Relaxed point defects in Zr3GaO (Cmcm)

Each is one defect in a periodic cell, named by the atoms that it adds and removes. Nearby atoms may have rearranged, and its site needn't be the most stable one. Unless it was free, the lattice is the bulk crystal's, which may come from another functional.

One interstitial Be atom (BeGa14O14Zr42), relaxed in r2SCAN with the lattice free:
71
Lattice="0 0.0394 8.7164 12.1789 5.6437 0.0245 24.3579 22.5747 0.098" pbc="T T T"
O 8.709 5.633 0.031
O 13.922 11.289 0.086
O 17.397 11.289 0.086
O 22.61 16.92 0.08
Zr 6.96 4.138 0.46
Zr 12.18 9.782 0.485
Zr 17.439 15.398 0.482
Zr 20.898 15.421 0.501
Zr 26.059 21.041 0.507
Zr 34.779 26.708 0.55
Zr 15.659 9.761 0.561
Ga 5.319 2.765 2.175
Zr 12.173 6.216 2.191
Zr 8.713 6.252 2.206
Ga 10.441 8.412 2.227
Ga 13.821 8.409 2.2
Zr 13.901 11.961 2.231
Zr 17.418 11.961 2.231
Ga 15.659 14.106 2.233
Ga 19.178 14.076 2.244
Zr 19.146 17.503 2.24
Zr 27.838 22.922 2.201
Zr 22.605 17.539 2.255
Ga 24.32 19.719 2.268
Ga 33.057 25.343 2.301
Be 3.48 2.422 3.199
Zr 6.983 4.164 3.946
Zr 12.157 9.808 3.971
Zr 17.437 15.413 3.996
Zr 20.895 15.44 3.989
Zr 26.061 21.057 4.02
Zr 34.781 26.728 4.038
Zr 15.659 10.137 4.082
O 8.704 5.651 4.392
O 13.837 11.355 4.439
O 17.482 11.355 4.439
O 19.14 16.926 4.425
O 22.615 16.938 4.441
O 24.358 22.57 4.449
O 27.838 22.445 4.484
Zr 1.781 1.469 4.795
Zr 10.458 7.142 4.839
Zr 15.659 12.839 4.881
Zr 19.169 12.8 4.862
Zr 20.861 18.43 4.888
Zr 24.329 18.443 4.886
Zr 29.538 24.044 4.893
Ga 3.48 2.958 6.558
Zr 8.698 5.042 6.574
Ga 12.206 8.53 6.561
Zr 13.899 10.74 6.634
Zr 17.42 10.74 6.634
Ga 17.431 14.136 6.613
Ga 20.901 14.161 6.606
Zr 19.146 16.317 6.606
Zr 22.621 16.329 6.623
Ga 22.597 19.804 6.631
Ga 26.066 19.779 6.638
Zr 27.838 21.891 6.615
Zr 24.351 21.961 6.631
Ga 31.291 25.461 6.635
Zr 1.759 1.498 8.267
Zr 10.46 7.157 8.309
Zr 15.659 12.802 8.35
Zr 19.168 12.804 8.358
Zr 20.858 18.444 8.358
Zr 24.329 18.448 8.382
Zr 29.56 24.072 8.365
O 27.838 22.572 8.716
O 19.143 16.94 8.776
O 24.355 22.584 8.801
